Relaxed structures: Fm-3m HfC(100) on Cmce Ga(001)

5 cells of HfC(100) on 3 of Ga(001), with [001] along [100]; the film is strained by −2.0% and −3.6% in the plane and +1.1% along its normal. The learned potential PET-MAD placed the film on the substrate, for up to three pairs of terminations. DFT then relaxed up to 6 Å on each side of the interface, with the rest of the substrate held and the rest of the film rigid, and the same atoms of each slab alone.

The interface (25 C, 36 Ga and 25 Hf atoms), relaxed in r2SCAN+rVV10:
86
Lattice="2.2695 3.8449 0 -10.9055 3.8449 0 0 0 38.4" pbc="T T F"
Ga -4.482 1.877 7.723
Ga -0.09 1.878 7.723
Ga -8.775 4.545 7.699
Ga -4.383 4.545 7.699
Ga 0.008 4.545 7.699
Ga -6.604 5.722 7.723
Ga -5.542 3.369 9.72
Ga -1.15 3.369 9.72
Ga -7.664 7.214 9.72
Ga -1.123 0.728 10.256
Ga -7.637 4.573 10.256
Ga -3.245 4.573 10.256
Ga -4.274 2.522 11.899
Ga 0.117 2.522 11.899
Ga -6.396 6.367 11.899
Ga -2.241 1.323 12.618
Ga -8.755 5.168 12.618
Ga -4.364 5.168 12.618
Ga -5.498 3.245 14.104
Ga -1.107 3.245 14.104
Ga -7.62 7.09 14.104
Ga -3.125 4.437 14.836
Ga -7.514 4.456 14.875
Ga -0.982 0.617 14.96
Ga -4.227 2.461 16.232
Ga -6.564 6.646 16.468
Ga -0.049 2.569 16.671
Ga -4.625 5.117 16.877
Ga -2.305 1.28 17.264
Ga -8.7 5.417 17.298
Ga -5.634 3.05 18.309
Ga -0.185 1.914 19.245
Ga -7.696 3.927 19.331
Ga -3.511 1.492 19.42
Ga -3.775 4.432 19.379
Ga -8.069 6.971 19.394
C -0.346 2.288 21.347
C -7.341 3.858 21.421
C -4.252 4.633 21.41
C -3.415 1.529 21.459
Hf -5.387 2.708 21.492
Hf -2.273 3.44 21.527
Hf 0.8 4.193 21.512
Hf -6.211 5.772 21.508
C -8.171 6.897 21.504
Hf -9.295 4.988 21.556
C -5.384 2.691 23.734
C 0.789 4.221 23.74
C -6.2 5.762 23.742
Hf -3.429 1.532 23.801
Hf -0.345 2.296 23.831
C -2.291 3.452 23.754
Hf -7.336 3.838 23.812
Hf -4.245 4.61 23.796
C -9.297 4.99 23.767
Hf -8.159 6.912 23.813
C -3.431 1.532 26.12
C -0.342 2.301 26.12
Hf -5.385 2.686 26.12
Hf -2.296 3.455 26.12
C -7.339 3.839 26.12
Hf 0.793 4.224 26.12
C -4.25 4.608 26.12
Hf -9.293 4.993 26.12
Hf -6.204 5.762 26.12
C -8.158 6.915 26.12
Hf -3.43 1.532 28.416
Hf -0.341 2.301 28.416
Hf -7.338 3.839 28.416
Hf -4.25 4.608 28.416
Hf -8.158 6.915 28.416
C -5.386 2.684 28.479
C -2.297 3.453 28.479
C 0.792 4.222 28.479
C -9.294 4.991 28.479
C -6.205 5.76 28.479
Hf -5.385 2.685 30.701
Hf -2.296 3.454 30.701
Hf 0.793 4.223 30.701
Hf -9.293 4.992 30.701
Hf -6.204 5.761 30.701
C -3.43 1.531 30.795
C -0.342 2.3 30.795
C -7.339 3.838 30.795
C -4.25 4.607 30.795
C -8.158 6.914 30.795

The strained slab of Fm-3m HfC(100) alone (25 C and 25 Hf atoms), relaxed in r2SCAN+rVV10:
50
Lattice="2.2695 3.8449 0 -10.9055 3.8449 0 0 0 22.4" pbc="T T F"
C -3.457 1.55 6.5
C -0.368 2.319 6.5
C -7.365 3.857 6.5
C -4.277 4.626 6.5
C -8.185 6.933 6.5
Hf -5.412 2.703 6.594
Hf -2.323 3.472 6.594
Hf 0.766 4.241 6.595
Hf -9.32 5.01 6.594
Hf -6.231 5.779 6.595
C -5.412 2.703 8.839
C -2.323 3.472 8.839
C 0.766 4.241 8.839
C -9.32 5.01 8.839
C -6.231 5.779 8.839
Hf -3.457 1.55 8.887
Hf -0.368 2.319 8.887
Hf -7.366 3.857 8.887
Hf -4.277 4.626 8.887
Hf -8.185 6.933 8.887
C -3.457 1.55 11.2
C -0.368 2.319 11.2
Hf -5.411 2.704 11.2
Hf -2.322 3.473 11.2
C -7.365 3.857 11.2
Hf 0.766 4.242 11.2
C -4.277 4.626 11.2
Hf -9.32 5.01 11.2
Hf -6.231 5.779 11.2
C -8.185 6.933 11.2
Hf -3.457 1.55 13.496
Hf -0.368 2.319 13.496
Hf -7.365 3.857 13.496
Hf -4.276 4.626 13.496
Hf -8.184 6.933 13.496
C -5.412 2.702 13.559
C -2.324 3.471 13.559
C 0.765 4.24 13.559
C -9.321 5.009 13.559
C -6.232 5.778 13.559
Hf -5.411 2.703 15.781
Hf -2.323 3.472 15.781
Hf 0.766 4.241 15.781
Hf -9.32 5.01 15.781
Hf -6.231 5.779 15.781
C -3.457 1.549 15.875
C -0.368 2.318 15.875
C -7.365 3.856 15.875
C -4.276 4.625 15.875
C -8.185 6.931 15.875
